NaSbSe3 (C2/m)

This crystal was derived from NaPSe3 (C2/m; itself a constructed crystal) by replacing P by Sb.

How was it computed?
Structure relaxed by HSE06 in our DFT code. Also run on that structure: the hybrid HISS+SOC (our DFT code). Relaxed separately: r2SCAN (our DFT code) and the machine-learned potential PET-OMat-S.

Computing times, on virtual CPUs of a shared AMD EPYC server
Method | k-points | One run
HSE06 (our DFT code) | 4×4×4 | 67 s on 4 CPUs
HSE06 (VASP) | 3×3×3 | not given
r2SCAN (our DFT code) | 4×4×4 | 91 s on 1 CPU
SCAN (GPAW) | 4×4×4 | not given
HLE17 (VASP) | 4×4×4 | not given
HISS+SOC (our DFT code) | 2×2×3 | 5.5 min on 4 CPUs
PET-OMat-S | n/a | under 1 s on 1 CPU
One run is the wall time to compute the 10-atom cell from scratch, at fixed geometry with those k-points, plus any analysis of its bands, orbitals and charges, which differs between methods. Semilocal runs correct the energies, forces and stresses of HSE06 (VASP) for a coarse k-mesh, and a single run's time leaves them out.

HISS is a doubly range-separated hybrid on PBE, with exact exchange only at middle range.

Where are the atoms?
{"space_group": "C2/m (No. 12)", "abc_angstrom": [12.539, 8.054, 7.235], "angles": [90, 122.34, 90], "sites": [["Na", "4g", 0, 0.2398, 0], ["Sb", "4i", 0.1612, 0, 0.5868], ["Se", "4h", 0, 0.2332, 0.5], ["Se", "4i", 0.2133, 0, 0.3046], ["Se", "4i", 0.6767, 0, 0.0268]]}

Na has 4 Se at 2.98 to 3.07 Å; Sb has 4 Se at 2.42 to 2.58 Å.

What does the calculation predict?
Band gap (eV): HSE06 gives 1.83, r2SCAN gives 1.22, HISS+SOC gives 2.17
Formation energy (eV/atom): HSE06 gives −0.455, r2SCAN gives −0.487, PET-OMat-S gives −0.392
Volume per atom (Å³): HSE06 gives 30.87, r2SCAN gives 30.16, PET-OMat-S gives 31.29
Harmonic-mean electron mass (m_e): r2SCAN gives 0.261
Harmonic-mean hole mass (m_e): r2SCAN gives 0.60
Highest TO phonon at Γ (cm⁻¹): PET-OMat-S gives 258

In HSE06 the gap is indirect; the conduction edge is mainly Se p and Sb s. PBEsol in our DFT code disagrees on the harmonic-mean hole mass, giving 0.20 m_e. HLE17 in the program VASP disagrees on the harmonic-mean electron mass, giving 0.398 m_e.

What is known of its stability?
At 0 K, PBEsol in our DFT code finds a vibration that is very soft or unstable.